Relaxed structures from a DFT study of an adatom of Si on free-standing monolayer 2H-MoS2

They can include metastable forms and reference structures, such as a clean host or a free molecule. Learned potentials proposed many of the starting structures, and made any amorphous part.

A slab (Mo36S72Si, charge +1, net moment 1 μB), relaxed in rev-vdW-DF2:
109
Lattice="19.0201 0 0 -9.5101 16.4719 0 0 0 19" pbc="T T F"
S 0.004 1.833 7.139
S 3.17 1.833 7.127
S 6.342 1.832 7.117
S 9.513 1.832 7.124
S 12.684 1.829 7.143
S -1.581 4.565 7.143
S 1.587 4.574 7.127
S 4.757 4.577 7.115
S 7.926 4.576 7.115
S 11.096 4.574 7.125
S 14.261 4.564 7.14
S -3.17 7.309 7.13
S 0.001 7.319 7.123
S 3.172 7.321 7.117
S 6.341 7.321 7.115
S 9.51 7.321 7.117
S 12.68 7.318 7.123
S -4.757 10.065 7.122
S -1.584 10.064 7.121
S 1.589 10.068 7.121
S 4.758 10.068 7.124
S 7.924 10.067 7.125
S 11.093 10.067 7.123
S -6.35 12.817 7.13
S -3.171 12.813 7.121
S 0.007 12.815 7.125
S 3.181 12.817 7.137
S 6.341 12.815 7.143
S 9.498 12.814 7.14
S -7.932 15.565 7.143
S -4.756 15.559 7.122
S -1.581 15.559 7.121
S 1.595 15.563 7.137
S 15.853 1.818 7.193
S 4.773 15.567 7.173
S 7.915 15.566 7.193
Mo 0.016 0.032 8.726
Mo 3.178 0.005 8.698
Mo 6.342 0.003 8.688
Mo 9.508 0.004 8.695
Mo 12.674 0.005 8.721
Mo -1.549 2.743 8.726
Mo 4.76 2.75 8.688
Mo 7.924 2.748 8.686
Mo 11.088 2.749 8.701
Mo 1.595 2.751 8.706
Mo 14.24 2.751 8.724
Mo 0.008 5.495 8.698
Mo 3.176 5.493 8.688
Mo 6.342 5.492 8.683
Mo 9.507 5.492 8.687
Mo 12.674 5.494 8.698
Mo 15.848 5.482 8.707
Mo -1.583 8.234 8.691
Mo 1.588 8.236 8.688
Mo 4.757 8.234 8.686
Mo 7.925 8.233 8.687
Mo 11.093 8.235 8.689
Mo 14.264 8.234 8.692
Mo -3.17 10.981 8.688
Mo 0.002 10.981 8.689
Mo 3.172 10.978 8.695
Mo 6.34 10.973 8.701
Mo 9.51 10.975 8.698
Mo 12.678 10.981 8.692
Mo -4.756 13.729 8.691
Mo -1.584 13.728 8.689
Mo 1.588 13.728 8.701
Mo 4.757 13.719 8.721
Mo 7.918 13.702 8.724
Mo 11.087 13.729 8.707
Mo 6.333 16.468 8.773
S 0.032 1.848 10.304
S 3.189 1.837 10.266
S 6.343 1.833 10.256
S 9.498 1.834 10.263
S 12.65 1.84 10.289
S 15.863 1.89 10.331
S -1.568 4.595 10.276
S 1.6 4.588 10.266
S 4.762 4.579 10.255
S 7.922 4.578 10.254
S 11.083 4.585 10.264
S 14.249 4.596 10.279
S -3.17 7.324 10.263
S 0.006 7.329 10.261
S 3.174 7.322 10.256
S 6.341 7.317 10.255
S 9.508 7.319 10.256
S 12.675 7.327 10.261
S -4.754 10.067 10.258
S -1.585 10.067 10.257
S 1.584 10.063 10.259
S 4.752 10.054 10.263
S 7.927 10.051 10.264
S 11.098 10.059 10.261
S -6.337 12.81 10.263
S -3.169 12.811 10.257
S -0.004 12.809 10.26
S 3.159 12.797 10.275
S 6.334 12.78 10.289
S 9.52 12.787 10.279
S 4.711 15.531 10.311
S 7.983 15.538 10.33
S -7.9 15.562 10.276
S -4.745 15.558 10.261
S -1.588 15.557 10.258
S 1.567 15.555 10.275
Si 16.257 0.235 11.885

A slab (Mo36S72Si, net moment 2 μB), relaxed in rev-vdW-DF2:
109
Lattice="19.0201 0 0 -9.5101 16.4719 0 0 0 19" pbc="T T F"
S 0.003 1.84 6.836
S 3.171 1.83 6.847
S 6.341 1.83 6.847
S 9.51 1.83 6.847
S 12.68 1.83 6.847
S 15.847 1.84 6.836
S -1.585 4.576 6.85
S 1.586 4.578 6.848
S 4.755 4.576 6.847
S 7.925 4.575 6.847
S 11.095 4.576 6.847
S 14.265 4.578 6.848
S 3.169 7.321 6.849
S 6.34 7.32 6.847
S 9.511 7.32 6.847
S 12.681 7.321 6.849
S 4.753 10.064 6.847
S 7.925 10.065 6.846
S 11.098 10.064 6.847
S -6.339 12.811 6.85
S 3.17 12.811 6.85
S 6.333 12.804 6.836
S 9.518 12.804 6.836
S -7.914 15.554 6.836
S -4.752 15.556 6.848
S -1.585 15.556 6.849
S 1.582 15.556 6.848
S 4.745 15.554 6.836
S -3.169 7.321 6.85
S 0 7.321 6.85
S -4.754 10.066 6.85
S -1.585 10.066 6.851
S 1.585 10.066 6.85
S -3.169 12.811 6.85
S 0 12.811 6.85
S 7.925 15.557 6.857
Mo 0.025 0.014 8.399
Mo 6.341 0 8.416
Mo 9.51 0 8.416
Mo 15.826 0.014 8.399
Mo 1.585 2.748 8.414
Mo 4.756 2.746 8.414
Mo 7.925 2.745 8.415
Mo 11.094 2.746 8.415
Mo 14.266 2.748 8.414
Mo 17.435 2.74 8.413
Mo -3.17 5.491 8.417
Mo 0.001 5.491 8.417
Mo 3.171 5.491 8.416
Mo 6.34 5.491 8.415
Mo 9.51 5.491 8.415
Mo 12.68 5.491 8.416
Mo -4.754 8.236 8.418
Mo -1.585 8.236 8.419
Mo 1.585 8.236 8.418
Mo 4.755 8.235 8.416
Mo 7.925 8.235 8.414
Mo 11.095 8.235 8.416
Mo -6.34 10.981 8.417
Mo -3.17 10.981 8.419
Mo 0.001 10.981 8.419
Mo 3.171 10.981 8.417
Mo 6.338 10.98 8.413
Mo 9.513 10.98 8.413
Mo -4.754 13.727 8.417
Mo -1.585 13.726 8.418
Mo 1.585 13.727 8.417
Mo 4.76 13.729 8.413
Mo 7.925 13.698 8.399
Mo 11.091 13.729 8.413
Mo -6.338 16.47 8.414
Mo 3.168 16.47 8.414
S 0.004 1.828 9.983
S 3.171 1.831 9.982
S 6.341 1.831 9.983
S 9.51 1.831 9.983
S 12.679 1.831 9.982
S 15.847 1.829 9.983
S -1.585 4.571 9.983
S 1.586 4.576 9.984
S 4.756 4.575 9.983
S 7.925 4.576 9.983
S 11.095 4.575 9.983
S 14.264 4.576 9.984
S -3.17 7.32 9.986
S 0.001 7.32 9.986
S 3.171 7.32 9.985
S 6.341 7.32 9.983
S 9.51 7.32 9.983
S 12.68 7.32 9.985
S -4.756 10.066 9.986
S -1.585 10.066 9.987
S 1.586 10.066 9.986
S 4.756 10.065 9.984
S 7.925 10.065 9.981
S 11.095 10.065 9.984
S -6.344 12.814 9.983
S -3.17 12.812 9.986
S 0.001 12.812 9.986
S 3.175 12.814 9.983
S 6.343 12.809 9.983
S 9.507 12.81 9.983
S -7.925 15.56 9.983
S -4.754 15.558 9.984
S -1.585 15.558 9.985
S 1.585 15.558 9.984
S 4.755 15.56 9.983
S 7.925 15.557 9.979
Si 7.924 15.556 12.164

A slab (Mo36S72Si, charge -1, net moment 1 μB), relaxed in rev-vdW-DF2:
109
Lattice="19.0201 0 0 -9.5101 16.4719 0 0 0 19" pbc="T T F"
S 12.674 1.83 7.046
S 15.83 1.842 7.007
S -1.585 4.583 7.05
S 14.262 4.581 7.046
S -7.909 15.547 7.024
S -0.007 1.834 7.069
S 3.164 1.833 7.057
S 6.336 1.83 7.057
S 9.505 1.828 7.053
S 1.59 4.569 7.068
S 4.749 4.577 7.067
S 7.919 4.578 7.058
S 11.089 4.579 7.05
S -3.166 7.325 7.057
S 0.003 7.314 7.07
S 3.169 7.321 7.072
S 6.336 7.323 7.065
S 9.504 7.325 7.059
S 12.679 7.326 7.053
S -4.752 10.067 7.058
S -1.58 10.065 7.063
S 1.588 10.064 7.07
S 4.755 10.068 7.072
S 7.921 10.071 7.068
S 11.093 10.07 7.058
S -6.338 12.811 7.056
S -3.163 12.807 7.056
S 0.004 12.807 7.063
S 3.178 12.812 7.07
S 6.349 12.811 7.069
S 9.504 12.815 7.057
S -4.753 15.554 7.055
S -1.584 15.553 7.058
S 1.584 15.551 7.056
S 4.75 15.553 7.05
S 7.918 15.561 7.069
Mo 9.51 -0.001 8.623
Mo 12.677 0.002 8.618
Mo 15.833 0.06 8.598
Mo 1.596 2.742 8.629
Mo 4.753 2.741 8.629
Mo 7.923 2.745 8.623
Mo 11.09 2.748 8.615
Mo 14.266 2.745 8.609
Mo 17.374 2.73 8.598
Mo -3.173 5.492 8.618
Mo 0.003 5.479 8.634
Mo 3.167 5.49 8.638
Mo 6.338 5.493 8.631
Mo 9.508 5.492 8.622
Mo 12.675 5.493 8.615
Mo -4.755 8.237 8.623
Mo -1.583 8.236 8.631
Mo 1.584 8.236 8.639
Mo 4.757 8.235 8.638
Mo 7.923 8.237 8.631
Mo 11.094 8.238 8.623
Mo -6.338 10.981 8.623
Mo -3.167 10.981 8.628
Mo 0.002 10.98 8.634
Mo 3.17 10.983 8.639
Mo 6.339 10.984 8.638
Mo 9.513 10.985 8.63
Mo -7.926 13.733 8.617
Mo -4.746 13.722 8.621
Mo -1.583 13.724 8.627
Mo 1.586 13.725 8.631
Mo 4.767 13.73 8.634
Mo 7.934 13.719 8.63
Mo -9.47 16.449 8.606
Mo -6.346 16.468 8.617
Mo -3.169 16.47 8.623
S 3.172 1.823 10.202
S 6.341 1.826 10.193
S 9.511 1.831 10.187
S 12.679 1.834 10.182
S 15.847 1.832 10.21
S -1.6 4.557 10.181
S 1.584 4.567 10.207
S 4.756 4.571 10.199
S 7.927 4.575 10.193
S 11.096 4.575 10.185
S 14.261 4.574 10.182
S -3.172 7.317 10.192
S -0.004 7.312 10.2
S 3.169 7.32 10.206
S 6.343 7.319 10.203
S 9.511 7.319 10.193
S 12.679 7.319 10.188
S -4.755 10.066 10.192
S -1.586 10.066 10.2
S 1.583 10.067 10.206
S 4.755 10.068 10.207
S 7.929 10.067 10.199
S 11.099 10.067 10.193
S -6.34 12.814 10.188
S -3.167 12.81 10.196
S -0.001 12.812 10.2
S 3.176 12.82 10.2
S 6.347 12.817 10.207
S 9.517 12.813 10.203
S -7.917 15.552 10.193
S -4.757 15.555 10.188
S -1.584 15.557 10.191
S 1.588 15.561 10.192
S 4.763 15.58 10.181
S -0.065 1.778 10.271
S 7.937 15.639 10.27
Si 18.212 0.468 11.993

A slab (Mo36S72Si, charge -2), relaxed in r2SCAN+rVV10:
109
Lattice="19.0338 0 0 -9.5169 16.4837 0 0 0 19" pbc="T T F"
S 15.838 1.845 7.034
S -7.914 15.557 7.049
S -0.012 1.839 7.11
S 3.167 1.833 7.084
S 6.338 1.833 7.087
S 9.509 1.831 7.079
S 12.679 1.831 7.072
S -1.587 4.588 7.08
S 1.589 4.567 7.106
S 4.75 4.581 7.101
S 7.919 4.584 7.087
S 11.095 4.583 7.075
S 14.27 4.588 7.072
S -3.167 7.332 7.086
S 0.005 7.317 7.101
S 3.169 7.325 7.106
S 6.338 7.33 7.095
S 9.507 7.333 7.087
S 12.685 7.332 7.08
S -4.754 10.074 7.085
S -1.579 10.069 7.092
S 1.591 10.07 7.102
S 4.757 10.076 7.106
S 7.924 10.079 7.101
S 11.098 10.078 7.088
S -6.341 12.819 7.082
S -3.16 12.813 7.081
S 0.006 12.816 7.092
S 3.182 12.82 7.101
S 6.356 12.823 7.106
S 9.512 12.824 7.085
S -4.755 15.565 7.081
S -1.585 15.563 7.084
S 1.584 15.559 7.086
S 4.749 15.563 7.08
S 7.917 15.573 7.111
Mo 9.514 0.002 8.636
Mo 12.685 0.001 8.633
Mo 15.83 0.071 8.614
Mo 4.749 2.741 8.647
Mo 7.931 2.748 8.636
Mo 14.275 2.747 8.621
Mo 17.371 2.737 8.614
Mo 11.094 2.752 8.627
Mo 6.34 5.501 8.648
Mo 9.515 5.495 8.636
Mo 12.681 5.499 8.628
Mo 15.858 5.497 8.633
Mo -1.579 8.24 8.647
Mo 7.923 8.242 8.649
Mo 11.102 8.24 8.637
Mo 14.272 8.243 8.637
Mo -6.339 10.99 8.636
Mo -3.168 10.988 8.641
Mo 0.003 10.987 8.65
Mo 9.517 11 8.648
Mo -7.934 13.743 8.629
Mo -4.743 13.727 8.631
Mo -1.584 13.732 8.641
Mo 1.591 13.73 8.647
Mo -9.469 16.456 8.618
Mo -6.352 16.482 8.629
Mo -3.17 16.478 8.635
Mo 1.607 2.73 8.65
Mo -0.004 5.484 8.654
Mo 3.169 5.493 8.657
Mo 1.581 8.242 8.658
Mo 4.763 8.238 8.658
Mo 3.169 10.992 8.658
Mo 6.344 10.992 8.658
Mo 4.765 13.744 8.655
Mo 7.955 13.725 8.651
S 3.179 1.817 10.209
S 6.347 1.825 10.192
S 9.517 1.834 10.187
S 12.682 1.838 10.181
S 15.844 1.841 10.211
S -1.607 4.561 10.185
S 1.583 4.562 10.208
S 4.758 4.575 10.203
S 7.931 4.579 10.194
S 11.102 4.579 10.184
S 14.266 4.581 10.181
S -3.175 7.323 10.192
S -0.005 7.317 10.206
S 3.169 7.324 10.212
S 6.347 7.324 10.21
S 9.516 7.325 10.194
S 12.686 7.324 10.188
S -4.758 10.073 10.191
S -1.588 10.073 10.201
S 1.584 10.074 10.211
S 4.758 10.077 10.212
S 7.933 10.075 10.203
S 11.11 10.073 10.192
S -6.343 12.824 10.183
S -3.167 12.817 10.194
S -0.001 12.822 10.201
S 3.177 12.829 10.206
S 6.356 12.831 10.209
S 9.532 12.822 10.209
S -7.916 15.559 10.185
S -4.761 15.565 10.183
S -1.586 15.567 10.19
S 1.587 15.571 10.192
S 4.763 15.594 10.185
S -0.074 1.772 10.289
S 7.944 15.661 10.29
Si 18.191 0.482 11.966

A slab (Mo36S72Si, charge -2), relaxed in rev-vdW-DF2:
109
Lattice="19.0201 0 0 -9.5101 16.4719 0 0 0 19" pbc="T T F"
S -0.012 1.835 7.036
S 3.16 1.835 7.021
S 6.336 1.828 7.026
S 9.506 1.827 7.024
S 12.678 1.829 7.021
S 15.834 1.84 6.98
S -1.583 4.579 7.024
S 1.589 4.569 7.035
S 4.748 4.574 7.037
S 7.919 4.579 7.026
S 11.092 4.577 7.02
S 14.265 4.578 7.021
S -3.163 7.324 7.031
S 0.002 7.313 7.04
S 3.168 7.323 7.043
S 6.337 7.323 7.03
S 9.504 7.324 7.026
S 12.681 7.326 7.024
S -4.751 10.068 7.031
S -1.58 10.066 7.035
S 1.587 10.065 7.041
S 4.753 10.067 7.044
S 7.923 10.073 7.038
S 11.094 10.071 7.026
S -6.34 12.818 7.031
S -3.159 12.805 7.026
S 0.002 12.807 7.035
S 3.178 12.813 7.04
S 6.348 12.811 7.035
S 9.5 12.817 7.022
S -7.913 15.549 6.984
S 1.586 15.549 7.031
S -4.761 15.553 7.031
S -1.584 15.552 7.031
S 4.752 15.553 7.023
S 7.915 15.564 7.037
Mo 3.146 0.004 8.586
Mo 9.51 0 8.595
Mo 12.681 -0.001 8.592
Mo 15.837 0.061 8.572
Mo 1.592 2.741 8.595
Mo 4.751 2.737 8.596
Mo 7.925 2.745 8.592
Mo 11.09 2.748 8.587
Mo 14.273 2.741 8.583
Mo 17.377 2.725 8.573
Mo -3.169 5.49 8.593
Mo 0.005 5.478 8.604
Mo 3.166 5.489 8.607
Mo 6.339 5.495 8.599
Mo 9.511 5.49 8.591
Mo 12.675 5.494 8.587
Mo -4.754 8.236 8.596
Mo -1.579 8.238 8.603
Mo 1.58 8.237 8.61
Mo 4.763 8.231 8.608
Mo 7.921 8.235 8.599
Mo 11.095 8.236 8.592
Mo -6.338 10.982 8.594
Mo -3.165 10.983 8.601
Mo 0.002 10.98 8.606
Mo 3.166 10.986 8.61
Mo 6.339 10.985 8.607
Mo 9.516 10.989 8.596
Mo -4.737 13.716 8.593
Mo -1.584 13.722 8.601
Mo 1.586 13.72 8.603
Mo 4.769 13.728 8.605
Mo 7.931 13.722 8.595
Mo 11.08 13.745 8.586
Mo -9.467 16.447 8.571
Mo -3.17 16.469 8.593
S 3.166 1.829 10.175
S 6.339 1.826 10.163
S 9.51 1.832 10.159
S 12.68 1.834 10.156
S 15.851 1.829 10.19
S -1.594 4.555 10.155
S 1.582 4.563 10.178
S 4.755 4.568 10.165
S 7.927 4.577 10.163
S 11.096 4.575 10.156
S 14.262 4.573 10.156
S -3.169 7.317 10.165
S -0.003 7.309 10.174
S 3.168 7.319 10.175
S 6.345 7.318 10.176
S 9.51 7.318 10.163
S 12.679 7.32 10.16
S -4.756 10.067 10.163
S -1.585 10.069 10.175
S 1.583 10.067 10.178
S 4.755 10.068 10.175
S 7.932 10.07 10.165
S 11.099 10.069 10.163
S -6.347 12.823 10.153
S -3.164 12.808 10.174
S -0.002 12.81 10.175
S 3.178 12.82 10.174
S 6.349 12.82 10.179
S 9.509 12.815 10.176
S -7.932 15.561 10.171
S -4.768 15.557 10.153
S -1.586 15.558 10.162
S 1.589 15.558 10.165
S 4.768 15.575 10.155
S -0.072 1.747 10.271
S 7.959 15.661 10.273
Si 18.151 0.5 12.02
